Relaxed surfaces of BSc5Se4 (C2/m)

Miller indices refer to the conventional cell with roughly a = 12.8 Å, b = 3.7 Å, c = 9.4 Å, beta = 120.0°. A slab's termination, or an adsorbate's site, needn't be the most stable one. Unless it was free, the lattice is the bulk crystal's, which may come from another functional.

A (31-2) slab (4 B, 20 Sc and 16 Se atoms), relaxed in r2SCAN:
40
Lattice="8.4857 0 0 -0.0378 8.5407 0 0 0 23.4018" pbc="T T F"
Se 5.073 1.72 7.495
Se 1.713 3.456 7.493
Se 6.822 5.129 7.465
Se 3.408 6.858 7.52
Sc 2.254 0.751 7.825
Sc 7.755 2.226 7.803
Sc 4.27 4.323 7.832
Sc 0.728 6.343 7.809
B 0.054 0.03 7.864
Sc 6.107 7.761 8.05
Sc 8.274 8.498 10.208
Sc 5.252 1.412 10.33
Sc 1.746 3.442 10.302
Sc 6.734 5.481 10.293
Se 2.566 0.872 10.414
Se 7.659 2.692 10.384
Se 4.328 4.223 10.394
Se 0.965 6.008 10.414
B 5.955 7.716 10.38
Sc 3.684 6.935 10.525
Sc 5.791 7.656 12.877
Se 0.062 0.042 12.987
Se 5.184 1.827 13.008
Se 1.854 3.358 13.017
Se 6.947 5.178 12.987
B 3.52 6.874 13.022
Sc 2.778 0.569 13.109
Sc 7.766 2.608 13.1
Sc 4.26 4.638 13.072
Sc 1.201 6.093 13.194
Sc 3.368 6.83 15.352
B 0.973 6.02 15.538
Sc 5.242 1.727 15.57
Sc 1.758 3.825 15.599
Sc 7.259 5.299 15.577
Sc 0.261 8.248 15.593
Se 2.691 0.921 15.937
Se 7.8 2.594 15.909
Se 4.439 4.33 15.907
Se 6.067 7.733 15.881

A (101) slab (4 B, 20 Sc and 16 Se atoms), relaxed in r2SCAN:
40
Lattice="3.7408 0 0 0 19.2155 0 0 0 23.6987" pbc="T T F"
Se 1.87 5.787 7.611
Se 1.87 17.228 7.581
Se 1.87 1.927 7.669
Se 1.87 9.686 7.654
Sc 0 11.836 7.919
Sc 0 14.988 7.891
Sc 0 3.857 8
B 1.87 13.436 7.99
Sc 0 19.187 7.953
Sc 0 7.761 8.203
Sc 1.87 13.42 10.227
Sc 1.87 17.345 10.369
Se 0 0.04 10.537
Sc 1.87 6.13 10.472
B 0 7.697 10.495
Sc 1.87 9.311 10.473
Se 0 3.936 10.551
Se 0 11.448 10.575
Se 0 15.396 10.576
Sc 1.87 1.948 10.752
Sc 0 7.667 12.947
Se 1.87 5.678 13.148
Se 1.87 13.433 13.122
Se 1.87 17.382 13.124
Sc 0 0.303 13.225
B 1.87 1.917 13.204
Sc 0 3.484 13.227
Se 1.87 9.574 13.162
Sc 0 11.485 13.329
Sc 0 15.409 13.471
Sc 1.87 1.853 15.495
Sc 1.87 5.757 15.699
Sc 1.87 9.643 15.746
B 0 15.394 15.709
Sc 1.87 13.842 15.808
Sc 1.87 16.994 15.779
Se 0 7.687 16.03
Se 0 19.144 16.045
Se 0 3.827 16.088
Se 0 11.601 16.118

A (203) slab (10 B, 50 Sc and 40 Se atoms), relaxed in r2SCAN:
100
Lattice="7.4817 0 0 1.8704 25.1247 0 0 0 25.235" pbc="T T F"
Se 1.942 5.738 7.36
Se 5.54 5.738 7.36
Sc 7.482 4.245 7.641
Se 1.866 9.497 7.896
Se 5.616 9.497 7.896
Sc 7.482 7.523 8.196
Sc 3.741 7.564 8.2
Sc 3.741 11.546 8.411
Sc 7.482 11.545 8.412
B 1.87 13.12 8.678
B 5.612 13.121 8.679
Se 1.87 16.89 8.717
Se 5.611 16.89 8.71
Sc 3.74 14.666 8.768
Sc 7.482 14.666 8.766
Sc 3.748 18.769 9.321
Sc 7.475 18.769 9.321
Se 1.87 20.722 9.279
Se 5.611 20.736 9.28
Se 1.87 24.531 9.587
Se 5.611 24.495 9.588
Sc 3.725 22.591 9.844
Sc 7.498 22.591 9.844
Se 3.741 3.225 9.952
Se 7.482 3.215 9.969
Sc 1.902 5.527 10.205
Sc 5.58 5.527 10.205
Sc 1.92 1.247 10.328
Sc 5.562 1.247 10.328
B 3.741 7.12 10.459
B 7.482 7.102 10.471
Sc 1.872 8.718 10.652
Sc 5.61 8.718 10.652
Sc 1.87 12.821 10.894
Sc 5.612 12.82 10.893
Se 3.741 10.826 11
Se 7.482 10.82 11
Se 3.741 14.732 11.479
Se 7.482 14.733 11.478
Sc 1.871 16.681 11.509
Sc 5.611 16.681 11.503
Se 3.742 18.567 11.896
Se 7.481 18.566 11.896
Sc 1.87 20.441 12.362
Sc 5.611 20.442 12.366
Se 3.74 22.428 12.41
Se 7.482 22.428 12.411
Sc 1.87 24.589 12.504
Sc 5.611 24.586 12.485
B 1.87 1.042 12.618
B 5.611 1.042 12.618
Sc 3.741 2.62 12.731
Sc 7.482 2.623 12.75
Se 1.871 4.781 12.825
Se 5.611 4.781 12.824
Sc 3.741 6.768 12.873
Sc 7.482 6.766 12.869
Se 1.869 8.642 13.339
Se 5.612 8.643 13.339
Sc 3.74 10.527 13.726
Sc 7.482 10.528 13.732
Se 1.871 12.476 13.756
Se 5.611 12.476 13.757
Se 1.87 16.382 14.235
Se 5.611 16.388 14.235
Sc 3.742 14.388 14.341
Sc 7.481 14.388 14.342
Sc 3.74 18.491 14.583
Sc 7.483 18.491 14.583
B 1.87 20.088 14.776
B 5.611 20.107 14.764
Sc 1.821 0.837 14.907
Sc 5.661 0.837 14.907
Sc 3.709 21.682 15.03
Sc 7.513 21.682 15.03
Se 1.87 23.983 15.283
Se 5.611 23.994 15.266
Sc 1.886 4.618 15.391
Sc 5.595 4.618 15.391
Se 3.741 2.678 15.648
Se 7.482 2.714 15.647
Sc 1.864 8.44 15.914
Sc 5.618 8.44 15.914
Se 3.741 6.486 15.956
Se 7.482 6.472 15.955
Se 3.741 10.318 16.518
Se 7.482 10.319 16.525
Sc 1.871 12.543 16.467
Sc 5.611 12.542 16.469
B 3.741 14.088 16.557
B 7.481 14.088 16.556
Sc 1.87 15.662 16.824
Sc 5.611 15.664 16.823
Sc 1.87 19.645 17.035
Sc 5.611 19.685 17.039
Se 3.745 17.711 17.339
Se 7.477 17.712 17.339
Sc 5.611 22.964 17.594
Se 3.669 21.471 17.875
Se 7.553 21.471 17.875

A (100) slab (3 B, 15 Sc and 12 Se atoms), relaxed in r2SCAN:
30
Lattice="3.7408 0 0 0 9.3986 0 0 0 32.6885" pbc="T T F"
Se 0 6.33 7.612
Sc 1.87 4.959 8.862
Se 0 3.002 9.532
Sc 0 7.34 9.989
Sc 1.87 1.713 10.928
B 1.87 6.187 10.887
Se 0 0.007 11.846
Sc 0 4.862 11.794
Sc 1.87 7.58 12.768
Se 1.87 3.173 13.036
Se 0 6.169 14.204
Sc 0 1.731 14.396
Se 1.87 9.306 15.133
Sc 1.87 4.401 15.456
B 0 3.078 16.344
Sc 0 7.777 16.344
Sc 1.87 1.754 17.232
Se 1.87 6.248 17.556
Sc 0 4.424 18.293
Se 0 9.385 18.484
Se 1.87 2.982 19.653
Sc 1.87 7.974 19.921
Se 0 6.148 20.843
Sc 0 1.294 20.894
Sc 1.87 4.442 21.761
B 1.87 9.367 21.802
Sc 0 8.214 22.699
Se 0 3.153 23.157
Sc 1.87 1.196 23.826
Se 0 9.224 25.077

A (203) slab (5 B, 25 Sc and 20 Se atoms), relaxed in r2SCAN with the first 18 atoms held:
50
Lattice="3.7408 0 0 1.8704 25.1247 0 0 0 24.7421" pbc="T T F"
Sc 1.87 24.585 10.5
B 1.87 1.042 10.677
Sc 3.741 2.624 10.853
Sc 3.741 6.787 10.951
Se 1.87 4.783 11.091
Se 1.87 8.659 11.584
Sc 3.741 10.594 11.71
Se 1.87 12.529 11.836
Se 1.87 16.405 12.329
Sc 3.741 14.401 12.469
Sc 3.741 18.564 12.567
B 1.87 20.146 12.744
Sc 3.741 21.728 12.92
Sc 1.87 0.766 13.018
Se 1.87 23.887 13.158
Se 3.741 2.639 13.651
Sc 1.87 4.573 13.777
Se 3.741 6.508 13.903
Se 1.87 20.872 7.44
Se 1.87 24.643 7.63
Sc 3.741 22.597 7.778
Se 3.741 3.338 8.07
Sc 1.87 1.381 8.398
Sc 1.87 5.454 8.499
B 3.741 7.038 8.738
Sc 1.87 8.591 8.84
Se 3.741 10.802 8.832
Se 3.741 14.686 9.238
Sc 1.87 12.718 9.284
Se 3.741 18.485 9.725
Sc 1.87 16.582 9.774
Sc 1.87 20.395 10.281
Se 3.741 22.439 10.339
Se 3.741 10.415 14.377
Sc 1.87 8.411 14.474
Sc 1.87 12.54 14.596
B 3.741 14.13 14.792
Sc 1.87 15.75 14.993
Sc 1.87 19.844 15.025
Se 3.741 17.892 15.349
Sc 1.87 23.7 15.707
Se 3.741 21.74 15.829
Sc 3.741 2.431 16.206
Se 1.87 0.458 16.259
Se 1.87 4.362 16.646
Sc 3.741 6.588 16.614
B 1.87 8.141 16.699
Sc 3.741 9.709 16.962
Sc 3.741 13.712 17.018
Se 1.87 11.826 17.437

A (312) slab (6 B, 30 Sc and 24 Se atoms), relaxed in r2SCAN:
60
Lattice="8.4857 0 0 -1.4468 11.9255 0 0 0 28.5221" pbc="T T F"
Sc 3.618 11.362 7.765
Se 1.05 10.924 7.891
Se 5.185 1.995 8.175
Sc 6.936 10.781 9.016
Sc 2.821 1.313 9.463
B 4.685 10.439 9.5
Sc 5.083 4.121 9.706
Se 0.109 1.267 9.812
Se 2.589 3.94 10.102
Sc 2.19 10.294 10.36
Se 5.349 6.586 10.455
Sc 5.873 0.604 10.63
Se -0.424 9.508 10.981
Sc 0.366 3.349 11.435
Sc 5.355 9.193 11.37
B 3.56 0.395 11.475
Sc 2.914 6.176 11.521
Se 6.142 3.099 11.799
Se 0.287 5.977 12.008
Sc 1.244 0.216 12.22
Sc 3.389 2.579 12.538
Se 2.946 8.696 12.5
Se 5.583 11.546 12.947
Sc 6.36 5.461 13.101
Sc 0.372 8.356 13.261
B 1.104 2.383 13.379
Sc 2.905 11.304 13.447
Se 3.682 5.127 13.71
Se 6.278 8.033 13.962
Sc 7.272 2.238 14.136
Sc 0.945 4.612 14.386
Se 0.492 10.744 14.56
Se 4.535 1.724 14.812
B 7.113 4.468 15.143
Sc 3.865 7.473 15.075
Sc 6.398 10.421 15.261
Sc 1.857 1.39 15.422
Se 1.188 7.23 15.576
Sc 4.828 4.271 15.984
Se 3.824 10.081 16.022
Sc 6.973 6.635 16.302
Se 7.93 0.874 16.514
Se 2.075 3.752 16.723
Sc 5.303 0.675 17.001
B 4.657 6.456 17.047
Sc 7.851 3.502 17.087
Sc 1.416 9.584 17.152
Se 7.194 9.268 17.541
Sc 2.344 6.247 17.892
Se 2.868 0.265 18.067
Sc 4.58 8.483 18.162
Se 5.628 2.911 18.421
Se -0.377 5.583 18.71
Sc 3.134 2.73 18.816
B 2.086 8.338 19.022
Sc 5.396 5.538 19.059
Sc -0.166 7.996 19.506
Se 3.032 4.856 20.347
Se 5.72 7.852 20.631
Sc 3.153 7.415 20.757

A (001) slab (4 B, 20 Sc and 16 Se atoms), relaxed in r2SCAN with the first 18 atoms held:
40
Lattice="6.6347 0 0 2.1092 7.1782 0 0 0 31.2167" pbc="T T F"
B 0 0 12.277
B 1.055 3.589 12.277
Sc 1.908 1.389 12.957
Sc 2.963 4.978 12.957
Se 4.32 2.63 13.883
Se 5.375 6.219 13.883
Sc 5.655 0.288 14.401
Sc 6.71 3.877 14.401
Se 1.05 1.641 15.608
Se 2.104 5.23 15.608
Sc 3.293 2.931 16.356
Sc 4.348 6.52 16.356
Se 4.482 0.632 17.103
Se 5.537 4.222 17.103
Sc 6.511 1.986 18.31
Sc 7.566 5.575 18.31
Se 2.266 3.233 18.828
Se 3.321 6.822 18.828
Se 4.464 6.496 7.407
Sc 4.363 0.583 8.41
Sc 5.433 4.332 8.423
Se 6.627 1.971 8.846
Se 7.735 5.503 8.93
Sc 3.122 6.913 10.053
Sc 2.006 3.276 10.152
Se 3.365 0.971 10.734
Se 4.391 4.549 10.738
Sc 5.792 2.191 11.577
Sc 6.838 5.796 11.59
Sc 3.604 0.897 19.704
Sc 4.666 4.47 19.794
B 5.528 2.277 20.424
B 6.583 5.859 20.433
Sc 7.506 3.664 21.056
Sc 6.363 0.056 21.22
Se 2.057 1.364 22.048
Se 3.239 4.875 22.231
Sc 4.404 2.455 22.449
Sc 5.515 6.324 22.452
Se 5.3 0.378 23.738

A (51-4) slab (6 B, 30 Sc and 24 Se atoms), relaxed in r2SCAN:
60
Lattice="10.0465 0 0 -4.1468 10.5255 0 0 0 26.2864" pbc="T T F"
Se 2.613 5.539 7.347
Se -3.317 8.663 8.017
Sc 4.661 6.905 8.26
Sc 4.085 3.704 8.422
Se 5.12 1.222 8.73
Sc -1.199 10.134 8.747
B 5.948 4.983 8.858
Sc -2.223 6.353 9.036
Se 0.215 8.036 9.156
Sc 7.129 3.061 9.391
Se -0.501 4.352 9.496
Se 8.666 0.738 9.848
Sc 1.923 6.116 9.934
Sc 2.359 9.578 10.014
B 3.791 7.539 10.38
Sc 0.76 2.227 10.478
Sc 5.683 8.926 10.638
Se 3.01 3.73 10.838
Sc 5.135 5.546 11.008
Se 2.171 0.044 11.148
Se -2.598 6.988 11.547
Sc 4.489 1.457 11.735
Sc -0.204 8.637 11.85
Se 6.565 3.243 11.911
Sc -1.238 4.761 12.18
B 1.684 10.016 12.222
Sc 7.74 0.856 12.517
Se 0.965 6.228 12.558
Sc 3.029 8.035 12.686
Se 0.081 2.528 12.98
Se 5.354 9.452 13.307
Sc 2.406 3.945 13.601
Se 4.47 5.752 13.729
Sc 1.843 0.599 13.769
B 3.751 1.964 14.064
Sc 6.673 7.219 14.107
Sc 5.64 3.343 14.437
Se -1.129 8.737 14.375
Sc 0.946 10.523 14.552
Se 8.033 4.993 14.739
Se 7.411 1.41 15.138
Sc 0.301 6.435 15.278
Se 2.426 8.251 15.448
Sc -0.247 3.054 15.649
Sc 4.675 9.753 15.808
B 1.644 4.442 15.906
Sc 3.076 2.403 16.272
Se 0.916 0.716 16.438
Sc 3.513 5.864 16.352
Se 5.936 7.628 16.791
Sc -1.694 8.919 16.896
Se 5.221 3.944 17.131
Sc 7.658 5.627 17.25
B -0.513 6.997 17.428
Sc 6.634 1.846 17.54
Se 4.462 0.233 17.556
Sc 1.351 8.276 17.864
Sc 0.774 5.075 18.026
Se -1.294 3.317 18.269
Se 2.823 6.441 18.939

A (001) slab (4 B, 20 Sc and 16 Se atoms), relaxed in r2SCAN:
40
Lattice="6.6347 0 0 2.1092 7.1782 0 0 0 31.2167" pbc="T T F"
Sc 4.852 0.565 7.889
Se 6.902 1.933 8.104
Se 7.812 5.433 8.122
Sc 2.08 3.342 9.507
Sc 3.071 6.844 9.493
Se 4.447 4.543 9.837
Se 3.349 0.96 9.895
Sc 5.797 2.192 10.8
Sc 6.836 5.792 10.815
B 6.628 0 11.57
B 1.065 3.591 11.56
Sc 1.904 1.396 12.243
Sc 2.977 4.966 12.216
Se 4.324 2.627 13.121
Se 5.372 6.221 13.126
Sc 5.639 0.293 13.66
Sc 6.687 3.882 13.654
Se 1.046 1.642 14.872
Se 2.105 5.23 14.859
Sc 3.292 2.933 15.6
Sc 4.349 6.519 15.616
Se 4.486 0.632 16.344
Se 5.536 4.221 16.357
Sc 6.528 1.98 17.556
Sc 7.589 5.57 17.562
Se 2.269 3.231 18.091
Se 3.317 6.825 18.096
Sc 3.628 0.878 18.974
Sc 4.664 4.486 19
B 5.539 2.274 19.647
B 6.576 5.861 19.657
Sc 6.369 0.082 20.416
Sc 7.44 3.66 20.402
Se 2.183 1.313 21.321
Se 3.194 4.909 21.38
Sc 4.57 2.608 21.724
Sc 5.561 6.11 21.71
Se 5.264 0.341 23.112
Se 6.464 4.019 23.095
Sc 0.68 1.708 23.327

A (001) slab (2 B, 10 Sc and 8 Se atoms), relaxed in r2SCAN with the first 8 atoms held:
20
Lattice="3.7408 0 0 -1.8704 6.3656 0 0 0 30.0097" pbc="T T F"
B 0 0 12.277
Sc 1.87 1.439 12.957
Se 0 3.404 13.883
Sc 1.87 5.345 14.401
Se 1.87 0.544 15.608
Sc 0 2.333 16.356
Se 1.87 4.122 17.103
Sc 0 5.687 18.31
Se 0 2.329 7.498
Sc 1.87 3.862 8.343
Se 0 5.777 8.932
Sc 0 1.039 10.041
Se 1.87 2.936 10.748
Sc 0 4.934 11.581
Se 0 1.254 18.854
Sc 1.87 3.218 19.755
B 0 4.661 20.407
Sc 1.87 6.121 21.144
Se 1.87 1.648 22.222
Sc 0 3.567 22.409
